Relaxed structures from a DFT study of P on Cu's site at the 1/2⟨110⟩ edge dislocation in Cu (Fm-3m)

They can include metastable forms and reference structures, such as a clean host or a free molecule. Learned potentials proposed many of the starting structures, and made any amorphous part.

The defect in the dipole's cell (Cu743P), relaxed in PBEsol with the first 502 atoms held:
744
Lattice="39.2928 0 0 0.0652 24.6673 2.1821 0 0 8.7284" pbc="T T T"
Cu 5.089 1.185 0.643
Cu 7.713 1.241 0.63
Cu 12.999 1.242 0.629
Cu 15.63 1.194 0.639
Cu 10.354 1.254 0.627
Cu 18.799 7.198 0.646
Cu 26.096 0.787 0.714
Cu 23.487 0.863 0.704
Cu 20.872 0.974 0.684
Cu 2.47 1.083 0.664
Cu 18.251 1.096 0.66
Cu 4.413 7.314 0.707
Cu 16.393 7.328 0.745
Cu 6.801 7.376 0.841
Cu 14.007 7.36 0.882
Cu 9.194 7.347 0.952
Cu 11.606 7.337 0.968
Cu 11.69 3.262 1.247
Cu 1.09 3.043 1.344
Cu 19.637 3.057 1.338
Cu 3.714 3.163 1.313
Cu 6.355 3.248 1.277
Cu 14.358 3.248 1.267
Cu 17.007 3.177 1.303
Cu 9.016 3.266 1.251
Cu 25.071 9.005 1.345
Cu 27.552 8.967 1.328
Cu 27.433 2.8 1.384
Cu 30.016 2.782 1.385
Cu 32.599 2.797 1.386
Cu 35.184 2.846 1.381
Cu 22.25 2.94 1.364
Cu 24.846 2.852 1.379
Cu 37.776 2.931 1.367
Cu 22.6 9.085 1.366
Cu 0.648 9.191 1.385
Cu 20.147 9.207 1.397
Cu 3.089 9.328 1.43
Cu 17.708 9.346 1.448
Cu 22.742 15.31 1.433
Cu 5.526 9.432 1.498
Cu 15.269 9.433 1.52
Cu 20.303 15.45 1.482
Cu 5.437 15.64 1.531
Cu 15.375 15.643 1.532
Cu 17.848 15.568 1.511
Cu 7.921 15.679 1.546
Cu 12.893 15.679 1.548
Cu 10.399 9.442 1.607
Cu 12.832 9.444 1.587
Cu 7.966 9.455 1.571
Cu 10.407 15.689 1.554
Cu 10.356 5.27 1.825
Cu 13.034 5.269 1.841
Cu 4.961 5.233 1.935
Cu 15.742 5.24 1.909
Cu 7.671 5.276 1.856
Cu 21.044 5.02 2.031
Cu 38.989 5.01 2.039
Cu 2.3 5.124 2.001
Cu 18.425 5.138 1.986
Cu 28.745 4.833 2.072
Cu 31.298 4.831 2.073
Cu 23.625 4.925 2.056
Cu 26.189 4.862 2.068
Cu 33.853 4.858 2.071
Cu 36.414 4.918 2.061
Cu 23.883 11.112 2.106
Cu 21.429 11.22 2.137
Cu 18.982 11.357 2.171
Cu 4.266 11.46 2.203
Cu 6.72 11.522 2.248
Cu 16.533 11.468 2.212
Cu 21.652 17.459 2.234
Cu 24.803 23.457 2.235
Cu 22.181 23.559 2.213
Cu 19.561 23.681 2.189
Cu 3.9 23.779 2.171
Cu 16.947 23.789 2.17
Cu 6.506 23.856 2.16
Cu 9.114 23.892 2.158
Cu 11.727 23.894 2.159
Cu 14.338 23.862 2.16
Cu 9.175 11.532 2.286
Cu 11.625 11.528 2.291
Cu 14.078 11.518 2.26
Cu 19.193 17.585 2.266
Cu 6.636 17.729 2.274
Cu 14.188 17.732 2.275
Cu 16.699 17.677 2.273
Cu 9.154 17.755 2.276
Cu 11.671 17.755 2.277
Cu 3.779 1.138 2.835
Cu 6.399 1.22 2.817
Cu 14.316 1.224 2.814
Cu 16.941 1.15 2.831
Cu 9.031 1.251 2.81
Cu 11.678 1.251 2.809
Cu 24.998 6.94 2.784
Cu 27.512 6.899 2.781
Cu 30.03 6.886 2.78
Cu 32.547 6.896 2.782
Cu 35.064 6.934 2.784
Cu 22.495 7.017 2.787
Cu 37.572 7.008 2.784
Cu 0.765 7.115 2.794
Cu 20.02 7.13 2.805
Cu 3.209 7.248 2.841
Cu 24.791 0.82 2.893
Cu 27.4 0.765 2.898
Cu 22.18 0.915 2.877
Cu 1.16 1.023 2.858
Cu 19.562 1.036 2.854
Cu 17.591 7.269 2.869
Cu 22.69 13.235 2.871
Cu 20.244 13.369 2.907
Cu 17.794 13.494 2.938
Cu 5.608 7.36 2.953
Cu 15.2 7.36 2.996
Cu 5.47 13.57 2.965
Cu 7.936 13.607 2.993
Cu 10.403 13.612 3.007
Cu 12.869 13.604 2.997
Cu 15.334 13.572 2.97
Cu 20.692 19.578 3.042
Cu 18.099 19.684 3.009
Cu 5.306 19.753 2.991
Cu 7.864 19.8 2.985
Cu 10.417 19.815 2.985
Cu 12.971 19.803 2.987
Cu 15.529 19.76 2.993
Cu 12.81 7.347 3.118
Cu 7.995 7.365 3.088
Cu 23.334 19.458 3.099
Cu 10.399 7.336 3.155
Cu 7.683 3.263 3.444
Cu 10.353 3.264 3.428
Cu 13.026 3.259 3.437
Cu 20.946 2.996 3.534
Cu 39.077 2.984 3.539
Cu 2.4 3.104 3.512
Cu 18.324 3.12 3.504
Cu 5.032 3.214 3.477
Cu 15.685 3.222 3.467
Cu 23.833 9.04 3.537
Cu 26.311 8.982 3.518
Cu 26.14 2.821 3.565
Cu 28.725 2.787 3.567
Cu 31.308 2.786 3.568
Cu 33.891 2.817 3.567
Cu 23.549 2.892 3.555
Cu 36.479 2.884 3.558
Cu 21.371 9.142 3.562
Cu 1.87 9.259 3.587
Cu 18.926 9.278 3.602
Cu 4.307 9.389 3.643
Cu 21.523 15.38 3.643
Cu 14.05 9.445 3.74
Cu 16.489 9.4 3.664
Cu 6.747 9.452 3.719
Cu 19.077 15.513 3.68
Cu 16.613 15.611 3.704
Cu 6.678 15.664 3.721
Cu 9.164 15.687 3.733
Cu 11.65 15.686 3.735
Cu 14.135 15.665 3.723
Cu 22.108 21.536 3.732
Cu 19.487 21.659 3.703
Cu 3.956 21.751 3.683
Cu 6.545 21.821 3.673
Cu 14.296 21.827 3.674
Cu 16.885 21.76 3.683
Cu 9.128 21.856 3.671
Cu 11.711 21.858 3.672
Cu 9.183 9.448 3.778
Cu 11.615 9.441 3.786
Cu 9.018 5.274 4.016
Cu 11.693 5.269 4.009
Cu 17.093 5.196 4.133
Cu 6.315 5.265 4.074
Cu 14.385 5.262 4.051
Cu 24.909 4.889 4.246
Cu 35.132 4.884 4.25
Cu 22.338 4.968 4.228
Cu 37.699 4.961 4.234
Cu 0.993 5.065 4.204
Cu 19.741 5.077 4.194
Cu 3.622 5.183 4.154
Cu 27.468 4.844 4.253
Cu 30.021 4.828 4.255
Cu 32.575 4.841 4.255
Cu 25.114 11.077 4.273
Cu 22.654 11.16 4.304
Cu 20.205 11.288 4.336
Cu 5.203 23.822 4.347
Cu 15.642 23.831 4.346
Cu 7.809 23.879 4.34
Cu 10.42 23.897 4.341
Cu 13.033 23.882 4.341
Cu 3.041 11.406 4.365
Cu 17.758 11.419 4.373
Cu 5.492 11.499 4.407
Cu 15.305 11.501 4.418
Cu 22.862 17.388 4.38
Cu 20.428 17.526 4.438
Cu 23.492 23.503 4.407
Cu 20.87 23.62 4.383
Cu 2.595 23.727 4.363
Cu 18.253 23.739 4.361
Cu 7.948 11.531 4.452
Cu 10.4 11.53 4.475
Cu 12.851 11.526 4.461
Cu 17.949 17.636 4.453
Cu 5.379 17.704 4.455
Cu 7.895 17.745 4.457
Cu 12.93 17.747 4.459
Cu 15.445 17.709 4.456
Cu 10.413 17.758 4.459
Cu 20.872 0.974 5.048
Cu 2.47 1.083 5.029
Cu 18.251 1.096 5.024
Cu 5.089 1.185 5.007
Cu 7.713 1.241 4.994
Cu 12.999 1.242 4.993
Cu 15.63 1.194 5.003
Cu 10.354 1.254 4.991
Cu 26.254 6.915 4.964
Cu 28.771 6.889 4.962
Cu 31.288 6.888 4.963
Cu 33.806 6.911 4.966
Cu 23.744 6.974 4.967
Cu 36.32 6.966 4.966
Cu 21.253 7.069 4.975
Cu 38.819 7.058 4.969
Cu 1.993 7.179 4.992
Cu 18.799 7.198 5.011
Cu 23.916 13.183 5.031
Cu 26.096 0.787 5.079
Cu 23.487 0.863 5.068
Cu 4.413 7.314 5.071
Cu 16.393 7.328 5.109
Cu 21.467 13.3 5.072
Cu 19.02 13.436 5.105
Cu 4.239 13.533 5.133
Cu 16.565 13.54 5.136
Cu 6.801 7.376 5.206
Cu 14.007 7.36 5.246
Cu 6.703 13.594 5.162
Cu 9.17 13.612 5.185
Cu 11.636 13.61 5.187
Cu 14.101 13.593 5.167
Cu 22.005 19.517 5.248
Cu 19.391 19.634 5.205
Cu 16.812 19.727 5.182
Cu 6.586 19.781 5.169
Cu 9.141 19.811 5.166
Cu 11.694 19.812 5.167
Cu 14.249 19.785 5.171
Cu 9.194 7.347 5.316
Cu 11.606 7.337 5.332
Cu 6.355 3.248 5.641
Cu 14.358 3.248 5.632
Cu 9.016 3.266 5.615
Cu 11.69 3.262 5.612
Cu 27.433 2.8 5.749
Cu 35.184 2.846 5.746
Cu 22.25 2.94 5.728
Cu 24.846 2.852 5.743
Cu 37.776 2.931 5.731
Cu 1.09 3.043 5.708
Cu 19.637 3.057 5.702
Cu 3.714 3.163 5.677
Cu 17.007 3.177 5.668
Cu 25.071 9.005 5.709
Cu 27.552 8.967 5.693
Cu 22.6 9.085 5.73
Cu 30.016 2.782 5.75
Cu 32.599 2.797 5.75
Cu 0.648 9.191 5.75
Cu 20.147 9.207 5.761
Cu 3.089 9.328 5.794
Cu 17.708 9.346 5.812
Cu 22.742 15.31 5.798
Cu 20.303 15.45 5.846
Cu 5.526 9.432 5.862
Cu 15.269 9.433 5.884
Cu 7.966 9.455 5.936
Cu 5.437 15.64 5.896
Cu 15.375 15.643 5.896
Cu 17.848 15.568 5.875
Cu 7.921 15.679 5.91
Cu 10.407 15.689 5.918
Cu 12.893 15.679 5.912
Cu 23.424 21.477 5.933
Cu 20.795 21.598 5.898
Cu 18.184 21.713 5.874
Cu 5.251 21.791 5.859
Cu 7.837 21.843 5.854
Cu 13.003 21.847 5.855
Cu 15.589 21.798 5.86
Cu 10.42 21.861 5.854
Cu 10.399 9.442 5.971
Cu 12.832 9.444 5.951
Cu 7.671 5.276 6.22
Cu 10.356 5.27 6.189
Cu 13.034 5.268 6.205
Cu 18.425 5.138 6.35
Cu 4.961 5.233 6.299
Cu 15.742 5.24 6.273
Cu 28.745 4.833 6.436
Cu 31.298 4.831 6.437
Cu 23.625 4.925 6.421
Cu 26.189 4.862 6.432
Cu 33.853 4.858 6.435
Cu 36.414 4.918 6.425
Cu 21.044 5.02 6.395
Cu 38.989 5.01 6.403
Cu 2.3 5.124 6.365
Cu 23.883 11.112 6.471
Cu 21.429 11.22 6.501
Cu 18.982 11.357 6.535
Cu 3.9 23.779 6.536
Cu 16.947 23.789 6.534
Cu 6.506 23.856 6.524
Cu 9.114 23.892 6.523
Cu 11.727 23.894 6.523
Cu 14.338 23.862 6.525
Cu 4.266 11.46 6.567
Cu 6.72 11.522 6.612
Cu 9.175 11.532 6.65
Cu 14.078 11.518 6.624
Cu 16.533 11.468 6.577
Cu 21.652 17.459 6.599
Cu 19.193 17.585 6.631
Cu 6.636 17.729 6.638
Cu 14.188 17.732 6.639
Cu 16.699 17.677 6.637
Cu 9.154 17.755 6.641
Cu 11.671 17.755 6.642
Cu 24.803 23.457 6.599
Cu 22.181 23.559 6.577
Cu 19.561 23.681 6.553
Cu 11.625 11.528 6.655
Cu 24.998 6.94 7.148
Cu 27.512 6.899 7.145
Cu 30.03 6.886 7.144
Cu 32.547 6.896 7.146
Cu 35.064 6.934 7.148
Cu 37.572 7.008 7.148
Cu 22.18 0.915 7.241
Cu 1.16 1.023 7.222
Cu 19.562 1.036 7.218
Cu 3.779 1.138 7.199
Cu 6.399 1.22 7.181
Cu 14.316 1.224 7.178
Cu 16.941 1.15 7.195
Cu 9.031 1.251 7.173
Cu 11.678 1.251 7.173
Cu 22.495 7.017 7.151
Cu 0.765 7.115 7.157
Cu 20.02 7.13 7.168
Cu 3.209 7.248 7.204
Cu 17.591 7.269 7.233
Cu 22.69 13.235 7.235
Cu 24.791 0.82 7.256
Cu 27.4 0.765 7.262
Cu 5.608 7.36 7.316
Cu 20.244 13.369 7.271
Cu 17.794 13.494 7.303
Cu 5.47 13.57 7.33
Cu 15.334 13.572 7.334
Cu 7.864 19.8 7.349
Cu 10.417 19.815 7.349
Cu 15.2 7.36 7.36
Cu 7.936 13.607 7.357
Cu 10.403 13.612 7.371
Cu 12.869 13.604 7.362
Cu 20.692 19.578 7.406
Cu 18.099 19.684 7.374
Cu 5.306 19.753 7.355
Cu 12.971 19.803 7.351
Cu 15.529 19.76 7.357
Cu 10.399 7.336 7.519
Cu 12.809 7.347 7.482
Cu 7.995 7.365 7.452
Cu 23.334 19.458 7.463
Cu 5.032 3.214 7.841
Cu 15.685 3.222 7.83
Cu 7.683 3.263 7.808
Cu 10.353 3.264 7.792
Cu 13.026 3.259 7.801
Cu 26.14 2.821 7.929
Cu 28.725 2.787 7.931
Cu 31.308 2.786 7.932
Cu 33.891 2.817 7.931
Cu 23.549 2.892 7.919
Cu 36.479 2.884 7.921
Cu 20.946 2.996 7.898
Cu 39.077 2.984 7.902
Cu 2.4 3.104 7.875
Cu 18.324 3.12 7.868
Cu 23.833 9.04 7.901
Cu 26.311 8.982 7.882
Cu 21.371 9.142 7.926
Cu 1.87 9.259 7.951
Cu 18.926 9.278 7.965
Cu 4.307 9.389 8.007
Cu 16.489 9.4 8.028
Cu 21.523 15.379 8.007
Cu 19.077 15.513 8.045
Cu 3.956 21.751 8.048
Cu 6.545 21.821 8.037
Cu 14.296 21.827 8.038
Cu 16.885 21.76 8.048
Cu 9.128 21.856 8.036
Cu 11.711 21.858 8.036
Cu 9.183 9.448 8.142
Cu 14.05 9.445 8.104
Cu 6.747 9.452 8.083
Cu 16.613 15.611 8.069
Cu 6.678 15.664 8.086
Cu 9.164 15.687 8.098
Cu 11.65 15.686 8.099
Cu 14.135 15.665 8.088
Cu 22.108 21.536 8.097
Cu 19.487 21.659 8.067
Cu 11.615 9.441 8.15
Cu 6.315 5.265 8.438
Cu 9.018 5.274 8.38
Cu 11.693 5.269 8.373
Cu 14.385 5.262 8.414
Cu 3.622 5.183 8.518
Cu 17.093 5.196 8.497
Cu 27.468 4.844 8.616
Cu 30.021 4.828 8.618
Cu 32.575 4.841 8.619
Cu 24.909 4.889 8.609
Cu 35.132 4.884 8.613
Cu 22.338 4.968 8.592
Cu 37.699 4.961 8.597
Cu 0.993 5.065 8.568
Cu 19.741 5.077 8.558
Cu 25.114 11.077 8.637
Cu 22.654 11.16 8.668
Cu 20.205 11.288 8.699
Cu 3.041 11.406 8.729
Cu 17.758 11.419 8.737
Cu 22.862 17.388 8.744
Cu 20.87 23.62 8.748
Cu 2.595 23.727 8.727
Cu 18.253 23.739 8.725
Cu 5.203 23.822 8.711
Cu 15.642 23.831 8.711
Cu 7.809 23.879 8.705
Cu 10.42 23.897 8.706
Cu 13.033 23.882 8.706
Cu 5.492 11.499 8.771
Cu 7.948 11.531 8.816
Cu 10.4 11.53 8.839
Cu 12.851 11.526 8.825
Cu 15.305 11.501 8.782
Cu 20.428 17.526 8.803
Cu 17.949 17.636 8.818
Cu 5.379 17.704 8.82
Cu 7.895 17.745 8.822
Cu 12.93 17.747 8.823
Cu 15.445 17.709 8.821
Cu 10.413 17.758 8.824
Cu 23.492 23.503 8.771
Cu 26.254 6.915 9.328
Cu 28.771 6.889 9.326
Cu 31.288 6.888 9.327
Cu 33.806 6.911 9.329
Cu 23.744 6.974 9.331
Cu 36.32 6.966 9.33
Cu 21.253 7.069 9.338
Cu 38.819 7.058 9.332
Cu 1.993 7.179 9.356
Cu 23.916 13.183 9.396
Cu 21.467 13.3 9.436
Cu 19.02 13.436 9.47
Cu 4.239 13.533 9.498
Cu 16.565 13.54 9.501
Cu 6.703 13.594 9.527
Cu 9.17 13.612 9.549
Cu 14.101 13.593 9.532
Cu 16.812 19.727 9.546
Cu 6.586 19.781 9.534
Cu 9.141 19.811 9.531
Cu 11.694 19.812 9.532
Cu 14.249 19.785 9.536
Cu 11.636 13.61 9.552
Cu 22.005 19.517 9.613
Cu 19.391 19.634 9.57
Cu 18.184 21.713 10.239
Cu 5.251 21.791 10.224
Cu 7.837 21.843 10.218
Cu 13.003 21.847 10.22
Cu 15.589 21.798 10.224
Cu 10.42 21.861 10.219
Cu 23.424 21.477 10.297
Cu 20.795 21.598 10.263
Cu 28.709 0.749 0.715
Cu 31.321 0.747 0.716
Cu 33.926 0.781 0.715
Cu 36.531 0.855 0.704
Cu 39.146 0.964 0.687
Cu 30.038 8.955 1.321
Cu 32.524 8.961 1.328
Cu 35.009 8.997 1.342
Cu 37.483 9.076 1.359
Cu 25.181 15.217 1.361
Cu 34.921 15.21 1.374
Cu 37.357 15.312 1.442
Cu 0.505 15.443 1.487
Cu 2.962 15.56 1.513
Cu 28.867 17.308 1.909
Cu 31.291 17.314 1.905
P 33.643 17.248 2.007
Cu 26.459 17.282 2.007
Cu 28.811 11.034 2.052
Cu 31.278 11.031 2.053
Cu 33.745 11.043 2.075
Cu 26.346 11.055 2.075
Cu 36.209 11.102 2.103
Cu 38.666 11.207 2.13
Cu 24.067 17.326 2.143
Cu 1.818 11.342 2.164
Cu 35.988 17.338 2.167
Cu 38.427 17.457 2.247
Cu 27.432 23.406 2.245
Cu 30.082 23.385 2.244
Cu 32.721 23.393 2.241
Cu 35.339 23.449 2.23
Cu 37.966 23.556 2.213
Cu 1.289 23.671 2.191
Cu 1.615 17.575 2.271
Cu 4.12 17.669 2.273
Cu 25.142 13.149 2.825
Cu 27.597 13.12 2.779
Cu 30.047 13.112 2.762
Cu 32.499 13.11 2.782
Cu 34.956 13.138 2.827
Cu 30.018 0.745 2.896
Cu 32.626 0.759 2.899
Cu 35.229 0.813 2.892
Cu 37.835 0.904 2.876
Cu 37.411 13.222 2.869
Cu 0.562 13.359 2.905
Cu 3.01 13.484 2.937
Cu 0.155 19.568 3.036
Cu 2.74 19.673 3.007
Cu 34.116 19.317 3.14
Cu 36.827 19.454 3.083
Cu 26.035 19.384 3.179
Cu 28.725 19.377 3.227
Cu 31.364 19.391 3.24
Cu 28.795 8.958 3.505
Cu 31.282 8.955 3.505
Cu 33.767 8.973 3.517
Cu 36.247 9.03 3.533
Cu 26.397 15.201 3.505
Cu 28.83 15.202 3.454
Cu 31.253 15.187 3.466
Cu 33.704 15.179 3.519
Cu 38.714 9.129 3.552
Cu 36.16 15.231 3.599
Cu 23.959 15.253 3.582
Cu 38.586 15.375 3.649
Cu 1.736 15.505 3.684
Cu 4.199 15.606 3.705
Cu 35.39 21.402 3.75
Cu 38.039 21.531 3.73
Cu 1.36 21.65 3.702
Cu 24.744 21.43 3.769
Cu 27.399 21.389 3.799
Cu 30.063 21.393 3.812
Cu 32.759 21.358 3.783
Cu 27.647 17.294 4.13
Cu 30.057 17.31 4.078
Cu 32.479 17.291 4.106
Cu 27.578 11.041 4.243
Cu 30.045 11.03 4.232
Cu 32.511 11.034 4.244
Cu 34.977 11.067 4.27
Cu 37.438 11.147 4.299
Cu 0.596 11.275 4.329
Cu 25.256 17.288 4.258
Cu 34.861 17.256 4.306
Cu 37.241 17.386 4.401
Cu 0.389 17.519 4.445
Cu 26.114 23.426 4.424
Cu 28.75 23.4 4.43
Cu 31.408 23.385 4.425
Cu 34.033 23.413 4.418
Cu 36.647 23.49 4.399
Cu 39.273 23.611 4.383
Cu 2.872 17.627 4.455
Cu 28.822 13.115 4.948
Cu 39.144 0.963 5.05
Cu 26.37 13.128 4.982
Cu 31.272 13.108 4.952
Cu 33.727 13.117 4.986
Cu 36.185 13.166 5.035
Cu 31.321 0.748 5.08
Cu 28.708 0.751 5.079
Cu 33.927 0.781 5.079
Cu 36.532 0.856 5.068
Cu 38.63 13.292 5.07
Cu 1.784 13.425 5.105
Cu 38.142 19.512 5.24
Cu 1.451 19.624 5.202
Cu 4.025 19.718 5.18
Cu 24.68 19.411 5.321
Cu 35.469 19.401 5.297
Cu 27.387 19.376 5.391
Cu 30.06 19.377 5.42
Cu 32.75 19.369 5.387
Cu 30.045 15.2 5.633
Cu 30.038 8.953 5.686
Cu 32.524 8.962 5.692
Cu 35.008 8.997 5.706
Cu 37.483 9.074 5.723
Cu 25.179 15.216 5.726
Cu 27.616 15.199 5.654
Cu 32.482 15.191 5.655
Cu 34.926 15.197 5.734
Cu 37.363 15.306 5.81
Cu 0.508 15.443 5.851
Cu 2.963 15.56 5.878
Cu 36.718 21.472 5.918
Cu 0.054 21.592 5.896
Cu 2.66 21.704 5.874
Cu 26.069 21.4 5.969
Cu 28.733 21.386 5.99
Cu 31.412 21.377 5.984
Cu 34.077 21.391 5.956
Cu 28.846 17.305 6.274
Cu 31.261 17.304 6.255
Cu 28.811 11.033 6.417
Cu 31.277 11.027 6.417
Cu 33.745 11.044 6.438
Cu 26.345 11.054 6.439
Cu 26.448 17.282 6.371
Cu 33.651 17.268 6.379
Cu 36.21 11.097 6.469
Cu 38.665 11.209 6.495
Cu 1.818 11.342 6.529
Cu 24.062 17.326 6.508
Cu 36.031 17.323 6.544
Cu 38.452 17.455 6.612
Cu 1.625 17.576 6.636
Cu 4.123 17.67 6.638
Cu 27.43 23.406 6.611
Cu 30.078 23.391 6.609
Cu 32.72 23.395 6.61
Cu 35.343 23.453 6.593
Cu 37.961 23.552 6.573
Cu 1.289 23.671 6.555
Cu 27.596 13.118 7.144
Cu 30.046 13.111 7.126
Cu 32.498 13.106 7.144
Cu 37.837 0.907 7.242
Cu 25.142 13.148 7.189
Cu 34.957 13.132 7.191
Cu 37.408 13.227 7.234
Cu 30.015 0.745 7.261
Cu 32.624 0.76 7.263
Cu 35.228 0.814 7.257
Cu 0.56 13.36 7.27
Cu 3.01 13.484 7.301
Cu 36.824 19.457 7.436
Cu 0.156 19.569 7.4
Cu 2.74 19.674 7.371
Cu 26.035 19.385 7.544
Cu 34.123 19.38 7.522
Cu 28.725 19.376 7.589
Cu 31.404 19.37 7.591
Cu 28.83 15.2 7.817
Cu 31.263 15.191 7.816
Cu 28.796 8.958 7.87
Cu 31.282 8.956 7.87
Cu 33.767 8.976 7.881
Cu 36.247 9.03 7.898
Cu 38.714 9.13 7.917
Cu 26.398 15.201 7.87
Cu 33.701 15.174 7.861
Cu 23.959 15.253 7.947
Cu 36.14 15.248 7.956
Cu 38.578 15.376 8.015
Cu 1.732 15.505 8.048
Cu 4.198 15.606 8.07
Cu 24.744 21.43 8.133
Cu 35.405 21.433 8.114
Cu 38.037 21.534 8.089
Cu 1.36 21.65 8.067
Cu 27.399 21.388 8.164
Cu 30.073 21.381 8.171
Cu 32.75 21.366 8.159
Cu 30.052 17.308 8.436
Cu 27.645 17.294 8.496
Cu 32.445 17.274 8.467
Cu 27.579 11.041 8.608
Cu 30.046 11.034 8.597
Cu 32.512 11.037 8.609
Cu 34.977 11.069 8.637
Cu 25.257 17.289 8.624
Cu 37.437 11.153 8.663
Cu 0.596 11.275 8.693
Cu 34.82 17.29 8.663
Cu 39.273 23.612 8.747
Cu 37.228 17.392 8.763
Cu 0.382 17.519 8.811
Cu 2.869 17.627 8.82
Cu 26.115 23.426 8.789
Cu 28.753 23.395 8.793
Cu 31.402 23.386 8.791
Cu 34.032 23.416 8.786
Cu 36.653 23.5 8.767
Cu 26.37 13.129 9.347
Cu 28.823 13.117 9.312
Cu 31.276 13.119 9.316
Cu 33.727 13.122 9.352
Cu 36.181 13.181 9.397
Cu 38.631 13.293 9.435
Cu 1.784 13.425 9.468
Cu 4.025 19.718 9.544
Cu 35.533 19.443 9.634
Cu 38.146 19.515 9.599
Cu 1.45 19.624 9.566
Cu 24.68 19.412 9.685
Cu 32.765 19.336 9.754
Cu 27.388 19.377 9.756
Cu 30.062 19.373 9.773
Cu 27.62 15.2 10.02
Cu 30.053 15.206 9.993
Cu 32.486 15.196 10.029
Cu 2.66 21.703 10.238
Cu 26.069 21.4 10.332
Cu 31.421 21.363 10.346
Cu 34.081 21.375 10.318
Cu 36.732 21.486 10.293
Cu 0.056 21.592 10.261
Cu 28.735 21.383 10.352
